Relaxed structures from a DFT study of the aqueous cleavage of the Si-N bond of Si(NHSiH3)3-NH2 (a cluster model of silicon nitride) by HF with H3O⁺; 3 further explicit waters, its parts already together

They can include metastable forms and fragments. Learned potentials proposed many of the starting structures.

The reactants' complex (1 F, 24 H, 4 N, 4 O and 4 Si atoms, charge +1, singlet), relaxed in B3LYP-D4 in a continuum of water:
37
pbc="F F F"
Si 0.468 2.06 -3.036
N 0.579 0.811 -1.837
Si 0.288 0.951 -0.174
N -1.06 0.052 0.334
Si -2.325 -0.587 -0.668
N 0.182 2.574 0.317
Si -1.155 3.303 1.155
N 1.707 0.207 0.714
F -1.105 -1.507 3.026
O 1.533 -2.534 -0.048
O 0.904 0.334 3.431
O -0.589 -3.216 1.431
O 0.849 -2.082 -2.642
H 1.452 3.145 -2.79
H -0.88 2.682 -3.071
H 0.75 1.434 -4.349
H 0.757 -0.135 -2.2
H -1.118 -0.211 1.321
H -1.889 -1.76 -1.469
H -3.433 -1.006 0.222
H -2.804 0.45 -1.614
H 0.987 3.183 0.158
H -0.841 4.743 1.311
H -1.362 2.703 2.498
H -2.419 3.152 0.392
H 1.813 -0.802 0.47
H 2.6 0.674 0.517
H 0.164 -0.306 3.375
H 2.282 -3.147 0.013
H 0.214 -2.989 0.881
H 1.317 -2.462 -1.013
H 1.544 0.259 1.747
H 0.478 1.191 3.589
H -0.861 -2.261 2.353
H -0.396 -4.067 1.856
H -0.047 -2.392 -2.852
H 1.413 -2.442 -3.345

The products' complex (1 F, 24 H, 4 N, 4 O and 4 Si atoms, charge +1, singlet), relaxed in B3LYP-D4 in a continuum of water:
37
pbc="F F F"
Si 1.226 -2.838 -1.094
N 0.518 -1.334 -1.641
Si -0.833 -0.492 -0.977
N -2.391 -1.037 -1.415
Si -3.057 -2.629 -1.235
N -0.672 -0.458 0.708
Si -1.926 -0.412 1.905
N 1.264 3.111 -1.104
F -0.747 0.991 -1.643
O 2.598 0.607 -0.942
O -0.556 3.28 1.006
O 0.854 2.109 3.02
O 2.139 0.08 1.713
H 2.631 -2.896 -1.567
H 1.185 -2.865 0.383
H 0.508 -4.025 -1.625
H 0.588 -1.222 -2.658
H -2.957 -0.374 -1.949
H -3.246 -3.303 -2.546
H -4.372 -2.594 -0.548
H -2.09 -3.408 -0.426
H 0.28 -0.367 1.085
H -2.813 -1.597 1.81
H -2.783 0.796 1.776
H -1.271 -0.397 3.234
H 1.787 2.208 -1.067
H 0.562 3.156 -0.321
H -0.111 2.825 1.767
H 0.777 3.182 -2.003
H 3.441 0.467 -1.399
H 1.979 -0.073 -1.297
H 2.814 -0.477 2.127
H -1.364 2.771 0.84
H 1.347 1.363 2.599
H 1.922 3.892 -1.021
H 0.309 1.695 3.707
H 2.459 0.267 0.799

An intermediate (1 F, 24 H, 4 N, 4 O and 4 Si atoms, charge +1, singlet), relaxed in B3LYP-D4 in a continuum of water:
37
pbc="F F F"
Si -2.426 0.248 -1.429
N -1.187 0.301 -0.103
Si 0.549 0.762 -0.589
N 1.704 0.714 0.677
Si 2.703 -0.627 1.145
N 0.738 1.172 -2.248
Si 1.276 0.127 -3.528
N 0.1 2.629 -0.147
F 0.844 -0.903 -0.965
O -1.389 1.909 2.277
O -1.306 -2.133 1.38
O -0.506 -0.411 3.403
O 0.239 -3.535 -0.374
H -1.968 -0.746 -2.414
H -3.695 -0.157 -0.79
H -2.512 1.608 -1.991
H -1.508 0.928 0.666
H 1.852 1.555 1.232
H 1.92 -1.797 1.61
H 3.547 -0.151 2.27
H 3.595 -1.084 0.05
H 0.638 2.148 -2.523
H 2.605 -0.477 -3.258
H 0.322 -0.973 -3.813
H 1.386 0.976 -4.742
H 0.923 3.238 -0.213
H -0.608 3.045 -0.762
H -1.176 -0.639 0.362
H -2.239 2.189 2.647
H -0.891 -0.707 4.242
H -1.115 1.111 2.796
H -0.266 2.713 0.814
H -0.772 -2.769 0.84
H -2.198 -2.507 1.429
H -0.767 -1.095 2.743
H 1.012 -3.983 0.001
H 0.578 -2.677 -0.696

An intermediate (1 F, 24 H, 4 N, 4 O and 4 Si atoms, charge +1, singlet), relaxed in B3LYP-D4 in a continuum of water:
37
pbc="F F F"
Si -1.506 -0.788 1.607
N -0.648 0.695 1.277
Si -0.602 1.471 -0.305
N 0.938 1.873 -0.994
Si 1.865 0.983 -2.148
N -2.085 1.808 -1.139
Si -2.847 0.833 -2.344
N -0.671 3.264 0.571
F -0.551 -0.115 -1.073
O 2.056 -0.074 1.686
O 0.645 -2.542 -1.3
O 1.313 -4.015 2.519
O 2.25 -2.418 0.704
H -1.77 -0.818 3.069
H -2.803 -0.877 0.892
H -0.706 -1.982 1.253
H -0.707 1.332 2.073
H 1.336 2.784 -0.77
H 2.422 -0.283 -1.607
H 3.009 1.847 -2.544
H 1.1 0.64 -3.374
H -2.545 2.7 -0.972
H -3.32 -0.482 -1.841
H -1.981 0.568 -3.523
H -4.037 1.59 -2.819
H -1.528 3.401 1.117
H -0.636 4.028 -0.112
H 0.148 -1.697 -1.257
H 0.111 3.419 1.218
H 1.126 0.244 1.522
H 2.629 0.565 1.235
H 1.611 -2.487 -0.098
H -0.019 -3.236 -1.168
H 0.453 -3.68 2.825
H 1.864 -4.056 3.317
H 1.898 -3.043 1.427
H 2.187 -1.454 1.077
